Relaxed surfaces of Cr3Si4 (I4/mmm)

Miller indices refer to the conventional cell with roughly a = 3.0 Å, c = 17.9 Å. A slab's termination, or an adsorbate's site, needn't be the most stable one. Unless it was free, the lattice is the bulk crystal's, which may come from another functional.

A (110) slab (15 Cr and 20 Si atoms), relaxed in r2SCAN:
35
Lattice="4.2756 0 0 -2.1378 8.8739 0 0 0 22.8312" pbc="T T F"
Si 0 2.588 7.014
Si 2.138 6.285 7.014
Si 2.138 1.236 7.098
Si 0 7.638 7.098
Cr 0 0 7.193
Cr 2.138 3.842 7.338
Cr 0 5.032 7.338
Si 0 1.221 9.229
Si 2.138 7.653 9.229
Cr 2.138 0 9.275
Si 2.138 2.524 9.29
Cr 0 3.729 9.308
Cr 2.138 5.145 9.308
Si 0 6.35 9.29
Cr 0 0 11.416
Si 2.138 1.21 11.416
Si 0 2.538 11.416
Cr 2.138 3.716 11.416
Cr 0 5.158 11.416
Si 2.138 6.336 11.416
Si 0 7.664 11.416
Si 2.138 2.524 13.542
Cr 0 3.729 13.523
Cr 2.138 5.145 13.523
Si 0 6.35 13.542
Cr 2.138 0 13.556
Si 0 1.221 13.602
Si 2.138 7.653 13.602
Cr 2.138 3.842 15.494
Cr 0 5.032 15.494
Cr 0 0 15.638
Si 2.138 1.236 15.733
Si 0 7.638 15.733
Si 0 2.588 15.817
Si 2.138 6.285 15.817

A (001) slab (6 Cr and 8 Si atoms), relaxed in r2SCAN with the first 6 atoms held:
14
Lattice="3.0233 0 0 0 3.0233 0 0 0 30.6789" pbc="T T F"
Cr 0 0 12.078
Cr 1.512 1.512 13.519
Si 0 0 14.665
Si 1.512 1.512 16.014
Cr 0 0 17.235
Si 1.512 1.512 18.457
Si 0 0 7.166
Cr 1.512 1.512 8.396
Si 0 0 9.585
Si 1.512 1.512 10.915
Si 0 0 19.817
Cr 1.512 1.512 20.963
Cr 0 0 22.421
Si 1.512 1.512 23.481

A (112) slab (30 Cr and 40 Si atoms), relaxed in r2SCAN:
70
Lattice="4.2756 0 0 0 18.2556 0 0 0 24.6717" pbc="T T F"
Cr 0 0.152 7.241
Si 2.138 1.235 7.418
Si 2.138 10.387 7.624
Si 0 2.563 7.652
Si 0 11.789 7.657
Cr 2.138 3.696 8.248
Cr 2.138 12.804 8.268
Cr 0 4.85 8.53
Si 2.138 6.13 8.471
Cr 0 14.016 8.534
Si 2.138 15.244 8.503
Si 0 16.558 8.796
Si 0 7.374 8.887
Cr 2.138 8.629 9.22
Cr 2.138 17.786 9.211
Si 0 9.773 9.321
Si 0 0.702 9.478
Si 2.138 1.951 9.83
Si 2.138 11.077 9.899
Cr 0 3.135 10.144
Cr 0 12.267 10.14
Cr 2.138 4.492 10.461
Cr 2.138 13.627 10.468
Si 0 5.668 10.735
Si 0 14.821 10.733
Si 2.138 6.929 10.965
Si 2.138 16.079 10.957
Cr 0 8.111 11.284
Cr 0 17.25 11.281
Si 2.138 0.167 11.559
Si 2.138 9.272 11.565
Si 0 1.468 11.89
Si 0 10.571 11.851
Cr 2.138 2.616 12.169
Cr 2.138 11.737 12.18
Cr 0 4.009 12.503
Cr 0 13.143 12.491
Si 2.138 5.157 12.782
Si 2.138 14.309 12.821
Si 0 6.458 13.113
Si 0 15.608 13.107
Cr 2.138 7.63 13.391
Cr 2.138 16.769 13.388
Si 0 8.801 13.715
Si 0 17.951 13.707
Si 2.138 0.956 13.937
Si 2.138 10.059 13.939
Cr 0 2.133 14.211
Cr 0 11.253 14.204
Cr 2.138 3.49 14.528
Cr 2.138 12.613 14.532
Si 0 4.673 14.842
Si 0 13.803 14.772
Si 2.138 5.922 15.193
Si 2.138 15.107 15.351
Cr 0 7.094 15.46
Cr 0 16.25 15.452
Si 2.138 17.506 15.784
Si 2.138 8.322 15.876
Cr 2.138 1.774 16.142
Cr 2.138 10.864 16.137
Si 0 0.495 16.201
Si 0 9.636 16.169
Cr 0 2.928 16.423
Cr 0 12.076 16.404
Si 2.138 4.061 17.02
Si 2.138 13.091 17.014
Si 0 14.493 17.048
Si 0 5.389 17.254
Cr 2.138 6.472 17.431
